Relaxed structures from a DFT study of Co(CH2CHCH2) adsorbed on Co/Si-terminated CoSi(100) precovered with 15.4 Si per nm²

They can include metastable forms and reference structures, such as a clean host or a free molecule. Learned potentials proposed many of the starting structures, and made any amorphous part.

A slab (C3Co49H5Si66), relaxed in rev-vdW-DF2 with the first 48 atoms held:
123
Lattice="12.4992 0 0 -3.1248 9.3744 0 0 0 27.5" pbc="T T F"
Co 0 2.219 6
Co 6.25 2.219 6
Co 3.125 5.344 6
Co 9.374 5.344 6
Co 0 8.469 6
Co 6.25 8.469 6
Si 0.983 0 6.055
Si 7.232 0 6.055
Si 4.107 3.125 6.055
Si 10.357 3.125 6.055
Si 0.983 6.25 6.055
Si 7.232 6.25 6.055
Si 4.687 0.58 6.874
Si 10.937 0.58 6.874
Co 2.468 1.562 6.929
Co 8.718 1.562 6.929
Si 1.562 3.704 6.874
Si 7.812 3.704 6.874
Co -0.657 4.687 6.929
Co 5.593 4.687 6.929
Si -1.562 6.829 6.874
Si 4.687 6.829 6.874
Co 2.468 7.812 6.929
Co 8.718 7.812 6.929
Co 4.687 2.468 8.21
Co 10.937 2.468 8.21
Co 1.562 5.593 8.21
Co 7.812 5.593 8.21
Co -1.562 8.718 8.21
Co 4.687 8.718 8.21
Si 0.58 1.562 8.264
Si 6.829 1.562 8.264
Si 3.704 4.687 8.264
Si 9.954 4.687 8.264
Si 0.58 7.812 8.264
Si 6.829 7.812 8.264
Co 5.344 0 9.138
Co 11.594 0 9.138
Si 3.125 0.983 9.084
Si 9.374 0.983 9.084
Co 2.219 3.125 9.138
Co 8.469 3.125 9.138
Si 0 4.107 9.084
Si 6.25 4.107 9.084
Co -0.906 6.25 9.138
Co 5.344 6.25 9.138
Si 3.125 7.232 9.084
Si 9.374 7.232 9.084
Co 0.013 2.217 10.429
Co 6.246 2.212 10.431
Co 3.135 5.333 10.44
Co 9.367 5.336 10.434
Co 0.004 8.468 10.432
Co 6.251 8.456 10.422
Si 0.994 0.009 10.484
Si 4.111 3.131 10.482
Si 10.359 3.129 10.463
Si 0.991 6.255 10.487
Si 7.238 6.256 10.488
Si 4.105 9.365 10.479
Si 4.687 0.586 11.284
Si 10.944 0.57 11.271
Co 8.712 1.554 11.338
Si 1.576 3.702 11.296
Si 7.816 3.712 11.284
Co -0.651 4.695 11.325
Si -1.559 6.85 11.272
Si 4.699 6.808 11.297
Co 2.474 1.581 11.374
Co 5.617 4.697 11.353
Co 2.474 7.803 11.355
Co 8.736 7.829 11.352
Co 10.96 2.405 12.613
Co 4.717 8.635 12.65
Si 0.611 1.533 12.745
Si 6.824 1.523 12.738
Co 4.683 2.481 12.662
Si 9.946 4.648 12.737
Co 1.615 5.536 12.676
Co 7.822 5.6 12.691
Si 6.857 7.804 12.711
Co -1.559 8.717 12.687
Si 3.75 4.666 12.758
Si 0.591 7.789 12.788
Si 9.333 0.902 13.445
Si -0.03 4.044 13.422
Si 3.159 0.901 13.492
Co 8.447 3.062 13.511
Si 6.298 3.999 13.472
Co -0.95 6.206 13.486
Si 3.102 7.183 13.522
Si 9.407 7.162 13.478
Co 2.192 9.367 13.481
Co 11.517 0.008 13.634
Co 2.139 3.125 13.708
Co 5.389 6.205 13.681
Si 11.533 2.03 14.855
Si 4.514 2.722 15.046
Si 2.125 5.264 15.003
Si 4.912 8.226 15.012
Si 7.727 6.048 15.062
Si -1.461 8.912 15.105
Si 6.127 1.063 15.408
Si -1.16 4.984 15.434
Si 0.104 7.146 15.405
Si 9.079 4.163 15.465
Si 4.425 5.037 15.451
Si 8.361 1.949 15.644
Si 10.137 0.278 15.729
Si 2.469 8.203 15.699
Si 2.496 1.712 15.84
Si 0.785 3.293 15.823
Si 8.842 8.15 15.787
Si 5.872 6.567 16.449
Co 0.62 5.373 16.726
H 2.619 6.126 18.12
C 2.07 5.184 18.238
H 2.686 4.29 18.343
C -0.083 6.303 18.445
H 0.352 7.307 18.41
C 0.749 5.194 18.734
H -1.143 6.266 18.697
H 0.31 4.272 19.125

A slab (C3Co49H5Si66), relaxed in rev-vdW-DF2 with the first 48 atoms held:
123
Lattice="12.4992 0 0 -3.1248 9.3744 0 0 0 27.5" pbc="T T F"
Co 0 2.219 6
Co 6.25 2.219 6
Co 3.125 5.344 6
Co 9.374 5.344 6
Co 0 8.469 6
Co 6.25 8.469 6
Si 0.983 0 6.055
Si 7.232 0 6.055
Si 4.107 3.125 6.055
Si 10.357 3.125 6.055
Si 0.983 6.25 6.055
Si 7.232 6.25 6.055
Si 4.687 0.58 6.874
Si 10.937 0.58 6.874
Co 2.468 1.562 6.929
Co 8.718 1.562 6.929
Si 1.562 3.704 6.874
Si 7.812 3.704 6.874
Co -0.657 4.687 6.929
Co 5.593 4.687 6.929
Si -1.562 6.829 6.874
Si 4.687 6.829 6.874
Co 2.468 7.812 6.929
Co 8.718 7.812 6.929
Co 4.687 2.468 8.21
Co 10.937 2.468 8.21
Co 1.562 5.593 8.21
Co 7.812 5.593 8.21
Co -1.562 8.718 8.21
Co 4.687 8.718 8.21
Si 0.58 1.562 8.264
Si 6.829 1.562 8.264
Si 3.704 4.687 8.264
Si 9.954 4.687 8.264
Si 0.58 7.812 8.264
Si 6.829 7.812 8.264
Co 5.344 0 9.138
Co 11.594 0 9.138
Si 3.125 0.983 9.084
Si 9.374 0.983 9.084
Co 2.219 3.125 9.138
Co 8.469 3.125 9.138
Si 0 4.107 9.084
Si 6.25 4.107 9.084
Co -0.906 6.25 9.138
Co 5.344 6.25 9.138
Si 3.125 7.232 9.084
Si 9.374 7.232 9.084
Co 0.006 2.217 10.42
Co 6.255 2.223 10.437
Co 3.14 5.332 10.428
Co -0.008 8.459 10.432
Co 6.257 8.454 10.422
Si 7.237 0.007 10.473
Si 4.121 3.134 10.476
Si 10.352 3.141 10.467
Co 9.367 5.33 10.45
Si 7.244 6.245 10.504
Si 0.986 6.252 10.473
Si -2.136 9.371 10.486
Si 4.687 0.586 11.274
Si 10.935 0.573 11.262
Co 2.488 1.574 11.345
Si 1.57 3.699 11.279
Si 7.827 3.706 11.324
Co -0.653 4.694 11.327
Si -1.56 6.832 11.291
Si 4.701 6.814 11.281
Co 2.461 7.812 11.327
Co 8.715 1.559 11.368
Co 5.63 4.698 11.374
Co 8.736 7.818 11.356
Co 10.964 2.436 12.6
Co 1.628 5.537 12.64
Co 4.723 8.645 12.619
Si 0.626 1.559 12.687
Co 4.692 2.47 12.655
Si 3.747 4.654 12.727
Co 7.825 5.581 12.749
Si 6.866 7.796 12.749
Co -1.575 8.709 12.704
Si 6.817 1.521 12.755
Si 9.963 4.617 12.831
Si 0.576 7.776 12.778
Si -0.002 4.072 13.429
Si 3.101 7.174 13.439
Co 11.573 0.032 13.542
Si 3.143 0.882 13.469
Si 9.366 0.86 13.489
Si 6.286 4.024 13.529
Co -0.915 6.196 13.52
Si 9.414 7.15 13.489
Co 2.171 9.339 13.481
Co 8.425 3.03 13.617
Co 2.172 3.102 13.639
Co 5.315 6.225 13.63
Si 11.419 1.908 14.773
Si 2.182 5.24 14.932
Si 4.447 2.73 15.008
Si 4.746 8.288 14.954
Si -1.715 9.072 15.136
Si 8.033 6.054 15.204
Si 5.925 0.962 15.503
Si 4.489 5.045 15.458
Si -0.137 7.328 15.485
Si 8.242 1.629 15.594
Si 9.226 3.95 15.612
Si -1.053 5.193 15.6
Si 2.251 8.081 15.588
Si 8.499 8.56 15.708
Si 2.402 1.777 15.829
Si 0.812 3.471 15.788
Si 5.971 6.689 16.226
Co 11.208 3.155 16.544
Si 10.214 0.942 16.78
C 11.414 2.365 18.506
C 10.37 1.282 18.65
H -0.044 2.038 18.591
C 11.129 3.733 18.557
H -0.569 4.449 18.745
H 10.121 4.072 18.811
H 9.423 1.66 19.062
H 10.712 0.414 19.23

A slab (C3Co49H5Si66), relaxed in rev-vdW-DF2 with the first 48 atoms held:
123
Lattice="12.4992 0 0 -3.1248 9.3744 0 0 0 27.5" pbc="T T F"
Co 0 2.219 6
Co 6.25 2.219 6
Co 3.125 5.344 6
Co 9.374 5.344 6
Co 0 8.469 6
Co 6.25 8.469 6
Si 0.983 0 6.055
Si 7.232 0 6.055
Si 4.107 3.125 6.055
Si 10.357 3.125 6.055
Si 0.983 6.25 6.055
Si 7.232 6.25 6.055
Si 4.687 0.58 6.874
Si 10.937 0.58 6.874
Co 2.468 1.562 6.929
Co 8.718 1.562 6.929
Si 1.562 3.704 6.874
Si 7.812 3.704 6.874
Co -0.657 4.687 6.929
Co 5.593 4.687 6.929
Si -1.562 6.829 6.874
Si 4.687 6.829 6.874
Co 2.468 7.812 6.929
Co 8.718 7.812 6.929
Co 4.687 2.468 8.21
Co 10.937 2.468 8.21
Co 1.562 5.593 8.21
Co 7.812 5.593 8.21
Co -1.562 8.718 8.21
Co 4.687 8.718 8.21
Si 0.58 1.562 8.264
Si 6.829 1.562 8.264
Si 3.704 4.687 8.264
Si 9.954 4.687 8.264
Si 0.58 7.812 8.264
Si 6.829 7.812 8.264
Co 5.344 0 9.138
Co 11.594 0 9.138
Si 3.125 0.983 9.084
Si 9.374 0.983 9.084
Co 2.219 3.125 9.138
Co 8.469 3.125 9.138
Si 0 4.107 9.084
Si 6.25 4.107 9.084
Co -0.906 6.25 9.138
Co 5.344 6.25 9.138
Si 3.125 7.232 9.084
Si 9.374 7.232 9.084
Co 0.003 2.214 10.437
Co 6.259 2.215 10.426
Co 3.137 5.341 10.423
Co 9.365 5.332 10.449
Co -0.005 8.455 10.427
Co 6.258 8.458 10.423
Si 7.24 0.001 10.472
Si 4.122 3.138 10.468
Si 10.354 3.13 10.486
Si 7.238 6.243 10.502
Si 0.987 6.258 10.467
Si -2.138 9.373 10.473
Si 4.701 0.573 11.263
Si 10.936 0.576 11.286
Co 2.483 1.567 11.329
Co 8.722 1.558 11.349
Si 1.569 3.701 11.276
Si 7.81 3.708 11.311
Si -1.565 6.832 11.289
Si 4.704 6.822 11.29
Co 2.484 7.804 11.334
Co -0.666 4.702 11.354
Co 5.626 4.699 11.361
Co 8.729 7.816 11.363
Co 4.706 2.454 12.611
Co 1.59 5.557 12.629
Co 4.724 8.671 12.645
Si 0.63 1.524 12.722
Co 10.983 2.421 12.664
Si 3.749 4.702 12.693
Co 7.803 5.577 12.744
Si 0.581 7.779 12.728
Si 6.852 7.811 12.718
Co -1.558 8.7 12.672
Si 6.824 1.528 12.752
Si 9.956 4.629 12.793
Si 3.196 0.872 13.427
Si 0.001 4.056 13.448
Si 9.338 0.914 13.48
Co 2.237 3.117 13.518
Si 9.396 7.149 13.482
Si 3.097 7.172 13.487
Co 2.185 9.328 13.494
Co 11.511 0.004 13.642
Co 8.434 3.053 13.552
Si 6.226 3.995 13.572
Co -0.925 6.203 13.583
Co 5.303 6.274 13.66
Si 11.707 2.015 14.898
Si 1.756 5.563 14.946
Si 4.375 2.802 14.953
Si 4.85 8.305 14.979
Si -1.545 8.882 15.027
Si 7.66 6.084 15.075
Si 1.729 1.878 15.341
Si 5.91 1.091 15.449
Si 8.955 4.172 15.511
Si 4.41 5.141 15.456
Si 8.228 1.917 15.635
Si -1.347 5.239 15.658
Si 0.002 7.186 15.679
Si 2.444 8.181 15.688
Si 10.209 0.399 15.802
Si 8.801 8.127 15.781
Co 2.614 3.824 16.028
Si 0.296 3.723 16.357
Si 5.846 6.69 16.459
C 3 4.382 18.019
C 2.168 3.261 18.063
C 0.657 3.362 18.192
H 4.063 4.27 18.244
H 2.589 5.381 18.192
H 2.621 2.284 18.253
H 0.2 2.428 18.55
H 0.342 4.191 18.845

A slab (C3Co49H5Si66), relaxed in rev-vdW-DF2 with the first 48 atoms held:
123
Lattice="12.4992 0 0 -3.1248 9.3744 0 0 0 27.5" pbc="T T F"
Co 0 2.219 6
Co 6.25 2.219 6
Co 3.125 5.344 6
Co 9.374 5.344 6
Co 0 8.469 6
Co 6.25 8.469 6
Si 0.983 0 6.055
Si 7.232 0 6.055
Si 4.107 3.125 6.055
Si 10.357 3.125 6.055
Si 0.983 6.25 6.055
Si 7.232 6.25 6.055
Si 4.687 0.58 6.874
Si 10.937 0.58 6.874
Co 2.468 1.562 6.929
Co 8.718 1.562 6.929
Si 1.562 3.704 6.874
Si 7.812 3.704 6.874
Co -0.657 4.687 6.929
Co 5.593 4.687 6.929
Si -1.562 6.829 6.874
Si 4.687 6.829 6.874
Co 2.468 7.812 6.929
Co 8.718 7.812 6.929
Co 4.687 2.468 8.21
Co 10.937 2.468 8.21
Co 1.562 5.593 8.21
Co 7.812 5.593 8.21
Co -1.562 8.718 8.21
Co 4.687 8.718 8.21
Si 0.58 1.562 8.264
Si 6.829 1.562 8.264
Si 3.704 4.687 8.264
Si 9.954 4.687 8.264
Si 0.58 7.812 8.264
Si 6.829 7.812 8.264
Co 5.344 0 9.138
Co 11.594 0 9.138
Si 3.125 0.983 9.084
Si 9.374 0.983 9.084
Co 2.219 3.125 9.138
Co 8.469 3.125 9.138
Si 0 4.107 9.084
Si 6.25 4.107 9.084
Co -0.906 6.25 9.138
Co 5.344 6.25 9.138
Si 3.125 7.232 9.084
Si 9.374 7.232 9.084
Co 0.012 2.216 10.424
Co 6.243 2.218 10.422
Co 3.13 5.345 10.437
Co 9.37 5.336 10.44
Co 6.245 8.449 10.434
Co -0.006 8.454 10.43
Si 0.994 0.002 10.489
Si 4.104 3.14 10.483
Si 10.362 3.124 10.481
Si 7.234 6.245 10.492
Si 0.986 6.264 10.483
Si 4.104 9.353 10.49
Si 4.664 0.594 11.268
Si 10.944 0.568 11.277
Co 8.721 1.531 11.336
Si 1.564 3.724 11.262
Si 7.817 3.7 11.28
Co -0.673 4.723 11.344
Si 4.7 6.819 11.308
Si -1.562 6.851 11.292
Co 2.497 7.805 11.325
Co 8.734 7.821 11.339
Co 2.474 1.561 11.354
Co 5.605 4.7 11.359
Co 10.992 2.398 12.635
Si 6.828 1.536 12.692
Co 4.662 2.49 12.653
Co 1.574 5.619 12.68
Co 7.818 5.569 12.691
Si 6.846 7.789 12.729
Co 4.707 8.606 12.73
Co -1.533 8.691 12.73
Si 0.629 1.51 12.764
Si 9.952 4.638 12.792
Si 3.747 4.726 12.774
Si 0.597 7.82 12.75
Co 5.325 0.023 13.401
Si -0.008 4.065 13.385
Si 9.368 7.143 13.435
Si 9.373 0.869 13.463
Co 8.453 3.018 13.481
Co 2.155 3.191 13.457
Si 6.294 3.957 13.478
Si 3.02 7.189 13.52
Si 3.13 0.961 13.579
Co -0.972 6.222 13.644
Co 8.392 9.349 13.601
Co 5.403 6.159 13.751
Si 11.734 2.212 14.95
Si 4.623 2.656 15.062
Si 2.064 4.803 15.12
Si 7.57 6.127 15.066
Si 4.667 8.108 15.087
Si -1.245 8.155 15.079
Si 6.325 1.054 15.269
Si 8.819 4.17 15.401
Si -1.362 4.628 15.461
Si 4.382 4.983 15.503
Si 8.471 1.869 15.634
Si 1.481 2.462 15.572
Si 2.23 8.351 15.568
Si 10.426 0.457 15.731
Si 8.883 8.083 15.684
Si 0.258 6.214 15.806
Si 3.143 0.917 16.058
Si 5.76 6.576 16.53
Co 0.359 8.194 16.745
H -1.894 7.841 18.358
C -0.918 8.33 18.408
C 1.514 8.149 18.514
C 0.237 7.548 18.644
H 2.407 7.524 18.581
H 2.185 0.002 18.717
H 0.151 6.463 18.754
H 1.657 9.198 18.783

A slab (C3Co49H5Si66), relaxed in rev-vdW-DF2 with the first 48 atoms held:
123
Lattice="12.4992 0 0 -3.1248 9.3744 0 0 0 27.5" pbc="T T F"
Co 0 2.219 6
Co 6.25 2.219 6
Co 3.125 5.344 6
Co 9.374 5.344 6
Co 0 8.469 6
Co 6.25 8.469 6
Si 0.983 0 6.055
Si 7.232 0 6.055
Si 4.107 3.125 6.055
Si 10.357 3.125 6.055
Si 0.983 6.25 6.055
Si 7.232 6.25 6.055
Si 4.687 0.58 6.874
Si 10.937 0.58 6.874
Co 2.468 1.562 6.929
Co 8.718 1.562 6.929
Si 1.562 3.704 6.874
Si 7.812 3.704 6.874
Co -0.657 4.687 6.929
Co 5.593 4.687 6.929
Si -1.562 6.829 6.874
Si 4.687 6.829 6.874
Co 2.468 7.812 6.929
Co 8.718 7.812 6.929
Co 4.687 2.468 8.21
Co 10.937 2.468 8.21
Co 1.562 5.593 8.21
Co 7.812 5.593 8.21
Co -1.562 8.718 8.21
Co 4.687 8.718 8.21
Si 0.58 1.562 8.264
Si 6.829 1.562 8.264
Si 3.704 4.687 8.264
Si 9.954 4.687 8.264
Si 0.58 7.812 8.264
Si 6.829 7.812 8.264
Co 5.344 0 9.138
Co 11.594 0 9.138
Si 3.125 0.983 9.084
Si 9.374 0.983 9.084
Co 2.219 3.125 9.138
Co 8.469 3.125 9.138
Si 0 4.107 9.084
Si 6.25 4.107 9.084
Co -0.906 6.25 9.138
Co 5.344 6.25 9.138
Si 3.125 7.232 9.084
Si 9.374 7.232 9.084
Co 0.016 2.219 10.429
Co 6.246 2.217 10.427
Co 3.133 5.331 10.442
Co 9.368 5.337 10.436
Co 0.001 8.464 10.43
Co 6.253 8.455 10.422
Si 0.993 0.008 10.486
Si 4.109 3.134 10.482
Si 10.359 3.131 10.463
Si 0.99 6.253 10.484
Si 7.239 6.256 10.49
Si 4.107 9.367 10.474
Si 4.682 0.589 11.274
Si 10.945 0.568 11.27
Co 8.712 1.554 11.334
Si 1.578 3.699 11.301
Si 7.815 3.713 11.285
Co -0.651 4.697 11.333
Si -1.557 6.847 11.281
Si 4.699 6.81 11.294
Co 2.477 7.803 11.342
Co 2.468 1.577 11.381
Co 5.615 4.7 11.357
Co 8.739 7.829 11.357
Co 10.957 2.402 12.6
Co 4.717 8.638 12.646
Si 6.824 1.53 12.723
Co 4.683 2.486 12.655
Si 9.943 4.649 12.743
Co 1.602 5.538 12.685
Co 7.82 5.6 12.695
Si 6.857 7.806 12.715
Co -1.552 8.709 12.698
Si 0.607 1.528 12.757
Si 3.746 4.668 12.762
Si 0.591 7.792 12.77
Si 9.332 0.897 13.447
Si -0.034 4.034 13.425
Co 5.318 0.002 13.454
Si 3.167 0.897 13.498
Co 8.443 3.054 13.511
Si 6.297 4.003 13.482
Co -0.939 6.202 13.52
Si 3.095 7.181 13.5
Si 9.404 7.163 13.483
Co 11.507 0.019 13.64
Co 2.146 3.123 13.718
Co 5.376 6.215 13.686
Si 11.515 2.08 14.856
Si 4.511 2.77 15.032
Si 2.088 5.25 15.006
Si 4.853 8.243 14.997
Si 7.705 6.061 15.064
Si -1.435 8.827 15.1
Si 6.095 1.08 15.387
Si -1.175 4.92 15.445
Si 9.039 4.156 15.47
Si 4.4 5.08 15.47
Si 0.144 7.074 15.484
Si 8.333 1.93 15.634
Si 2.388 8.232 15.617
Si 10.167 0.33 15.747
Si 2.561 1.641 15.845
Si 0.841 3.201 15.835
Si 8.834 8.152 15.777
Si 5.86 6.627 16.449
Co 0.606 5.246 16.765
H 2.513 6.536 18.166
H 2.671 4.047 18.296
H 0.289 7.656 18.269
C 1.7 4.534 18.398
C 1.619 5.943 18.387
C 0.35 6.569 18.354
H -0.511 6.093 18.837
H 0.939 3.948 18.925
